Relaxed structures: P42/mnm GeO2(101) on P21/c La2Si2O7(001)

2 cells of GeO2(101) on 1 of La2Si2O7(001), with [10-1] along [100]; the film is strained by +3.2% and −0.6% in the plane and −0.7% along its normal. The learned potential PET-MAD placed the film on the substrate, for up to three pairs of terminations. DFT then relaxed up to 6 Å on each side of the interface, with the rest of the substrate held and the rest of the film rigid, and the same atoms of each slab alone.

The strained slab of P42/mnm GeO2(101) alone (32 Ge and 64 O atoms), relaxed in r2SCAN+rVV10:
96
Lattice="5.4243 0 0 0 8.7458 0 0 0 32" pbc="T T F"
O 4.463 2.26 6.707
O 1.75 2.958 6.704
O 4.463 6.634 6.708
O 1.751 7.332 6.706
Ge 0.517 2.014 7.603
Ge 3.228 3.207 7.602
Ge 0.518 6.387 7.604
Ge 3.228 7.58 7.604
O 4.254 0.11 8.309
O 1.542 0.74 8.31
O 4.254 4.48 8.31
O 1.543 5.113 8.309
O 0.245 2.53 9.314
O 2.954 2.693 9.313
O 0.244 6.903 9.314
O 2.955 7.065 9.316
Ge 1.662 1.465 10.024
Ge 4.374 3.756 10.025
Ge 1.661 5.837 10.023
Ge 4.374 8.13 10.023
O 0.442 0.256 10.787
O 3.152 0.59 10.785
O 0.44 4.63 10.787
O 3.154 4.965 10.784
O 1.763 2.392 11.662
O 4.473 2.828 11.662
O 1.762 6.766 11.66
O 4.475 7.201 11.659
Ge 3.254 1.517 12.413
Ge 0.543 3.703 12.414
Ge 3.254 5.889 12.413
Ge 0.543 8.076 12.414
O 2.079 0.189 13.148
O 4.787 0.659 13.146
O 2.079 4.561 13.148
O 4.787 5.032 13.146
O 3.347 2.373 14.07
O 0.632 2.842 14.069
O 3.347 6.746 14.07
O 0.632 7.215 14.069
Ge 4.878 1.517 14.804
Ge 2.166 3.703 14.805
Ge 4.878 5.889 14.804
Ge 2.166 8.076 14.805
O 3.702 0.189 15.539
O 0.986 0.659 15.537
O 3.702 4.561 15.539
O 0.986 5.032 15.537
O 4.97 2.373 16.461
O 2.255 2.842 16.46
O 4.97 6.746 16.461
O 2.255 7.215 16.46
Ge 1.077 1.517 17.195
Ge 3.79 3.703 17.196
Ge 1.077 5.889 17.195
Ge 3.79 8.076 17.196
O 5.326 0.189 17.93
O 2.61 0.659 17.928
O 5.326 4.561 17.93
O 2.61 5.032 17.928
O 1.169 2.373 18.852
O 3.878 2.842 18.851
O 1.169 6.746 18.852
O 3.878 7.215 18.851
Ge 2.7 1.517 19.586
Ge 5.413 3.703 19.587
Ge 2.7 5.889 19.586
Ge 5.413 8.076 19.587
O 1.482 0.201 20.341
O 4.194 0.645 20.34
O 1.482 4.574 20.341
O 4.194 5.017 20.34
O 2.801 2.438 21.214
O 0.085 2.78 21.216
O 2.801 6.81 21.214
O 0.085 7.153 21.216
Ge 4.29 1.568 21.977
Ge 1.58 3.648 21.978
Ge 4.29 5.941 21.977
Ge 1.58 8.021 21.978
O 3.006 0.335 22.688
O 0.293 0.512 22.685
O 3.006 4.707 22.688
O 0.293 4.885 22.685
O 4.403 2.288 23.687
O 1.691 2.928 23.688
O 4.403 6.661 23.687
O 1.691 7.301 23.688
Ge 0.007 1.014 24.398
Ge 2.718 4.201 24.401
Ge 0.007 5.387 24.398
Ge 2.718 8.574 24.401
O 4.197 0.074 25.299
O 1.484 0.77 25.299
O 4.197 4.447 25.299
O 1.484 5.143 25.299

The interface (32 Ge, 12 La, 106 O and 12 Si atoms), relaxed in r2SCAN+rVV10:
162
Lattice="5.4243 0 0 0 8.7458 0 0 0 53.76" pbc="T T F"
O 5.419 4.089 7.008
O 2.74 3.845 7.177
La 1.495 5.597 7.258
Si 4.106 4.247 7.907
O 3.914 5.895 8.143
O 4.29 3.49 9.34
O 1.218 6.728 9.305
La 4.183 7.782 9.541
O 0.071 1.001 9.594
O 3.008 1.152 9.928
Si 4.346 2.062 10.112
Si 1.401 6.577 10.911
O 1.389 5.036 11.384
O 2.753 7.328 11.402
O 0.139 7.409 11.547
La 1.412 0.993 11.655
O 4.686 2.287 11.688
O 1.965 2.873 12.826
Si 1.575 4.435 12.889
La 4.201 7.076 13.576
O 2.808 5.109 13.704
O 0.219 4.668 13.77
O 2.728 0.295 13.867
O 0.138 0.736 13.933
La 4.169 2.703 14.06
Si 1.371 0.062 14.747
O 0.981 7.246 14.811
La 1.494 5.317 15.931
O 3.78 6.428 15.875
O 2.77 3.097 16.066
O 1.542 0.685 16.24
O 0.181 3.019 16.323
Si 1.545 2.225 16.747
Si 4.066 6.52 17.458
O 0.006 5.727 17.882
O 4.07 8.061 17.964
O 2.841 5.648 18.139
O 1.832 2.318 18.329
La 4.117 3.428 18.274
O 4.63 1.5 19.394
Si 4.24 8.684 19.458
La 1.442 6.043 20.145
O 0.049 8.01 20.272
O 2.884 8.451 20.338
O 5.393 4.078 20.435
O 2.803 3.637 20.501
La 1.41 1.67 20.628
Si 4.033 4.338 21.3
O 3.607 5.887 21.329
La 4.148 7.785 22.521
O 0.052 1.36 22.584
O 0.826 6.352 22.63
O 2.861 1.421 22.808
O 4.205 3.744 22.816
Si 4.231 2.186 23.237
Si 1.143 6.788 24.157
O 2.535 7.613 24.278
O 0.038 7.935 24.53
La 1.436 1.024 24.685
O 4.496 2.003 24.822
O 0.99 5.628 25.297
O 1.933 3.234 25.664
Si 1.539 4.626 26.405
La 4.018 2.99 26.834
O 2.871 5.069 27.268
O 0.445 4.258 27.56
O 4.163 1.006 27.853
O 1.802 7.228 28.226
O 4.632 6.649 28.326
O 2.021 2.36 28.435
Ge 3.05 6.084 28.827
Ge 3.153 1.066 29.248
Ge 0.866 3.481 29.235
Ge 0.409 7.607 29.233
O 4.585 3.954 29.712
O 1.893 4.828 29.806
O 1.725 0.219 29.976
O 4.512 8.645 30.027
O 3.205 6.494 30.738
O 3.243 1.99 30.833
O 0.625 2.468 30.83
O 0.479 6.792 30.853
Ge 4.478 3.327 31.474
Ge 1.794 5.552 31.547
Ge 1.719 1.147 31.596
Ge 4.423 7.709 31.598
O 2.949 4.217 32.241
O 0.224 0.269 32.332
O 0.244 4.66 32.255
O 2.928 8.592 32.33
O 1.671 2.022 33.228
O 4.381 2.487 33.179
O 1.669 6.392 33.205
O 4.356 6.818 33.206
Ge 0.152 1.152 33.942
Ge 2.863 3.339 33.943
Ge 0.152 5.525 33.942
Ge 2.863 7.712 33.943
O 4.043 0.295 34.675
O 1.328 4.197 34.677
O 4.043 4.668 34.675
O 1.328 8.57 34.677
O 0.06 2.009 35.599
O 2.775 2.478 35.598
O 0.06 6.382 35.599
O 2.775 6.851 35.598
Ge 3.953 1.152 36.333
Ge 1.24 3.339 36.334
Ge 3.953 5.525 36.333
Ge 1.24 7.712 36.334
O 2.42 0.295 37.066
O 5.129 4.197 37.068
O 2.42 4.668 37.066
O 5.129 8.57 37.068
O 3.861 2.009 37.99
O 1.151 2.478 37.989
O 3.861 6.382 37.99
O 1.151 6.851 37.989
Ge 2.329 1.152 38.724
Ge 5.041 3.339 38.725
Ge 2.329 5.525 38.724
Ge 5.041 7.712 38.725
O 0.797 0.295 39.457
O 3.505 4.197 39.459
O 0.797 4.668 39.457
O 3.505 8.57 39.459
O 2.237 2.009 40.381
O 4.952 2.478 40.38
O 2.237 6.382 40.381
O 4.952 6.851 40.38
Ge 0.706 1.152 41.115
Ge 3.417 3.339 41.116
Ge 0.706 5.525 41.115
Ge 3.417 7.712 41.116
O 4.636 0.28 41.869
O 1.924 4.21 41.87
O 4.636 4.653 41.869
O 1.924 8.583 41.87
O 0.605 2.073 42.743
O 3.321 2.416 42.745
O 0.605 6.446 42.743
O 3.321 6.789 42.745
Ge 4.54 1.204 43.506
Ge 1.827 3.284 43.507
Ge 4.54 5.576 43.506
Ge 1.827 7.657 43.507
O 3.113 0.148 44.214
O 0.4 4.343 44.217
O 3.113 4.521 44.214
O 0.4 8.716 44.217
O 4.428 1.923 45.216
O 1.716 2.564 45.217
O 4.428 6.296 45.216
O 1.716 6.937 45.217
Ge 3.4 0.649 45.927
Ge 0.688 3.836 45.93
Ge 3.4 5.022 45.927
Ge 0.688 8.209 45.93
O 1.922 0.406 46.828
O 4.634 4.082 46.828
O 1.922 4.779 46.828
O 4.634 8.455 46.828
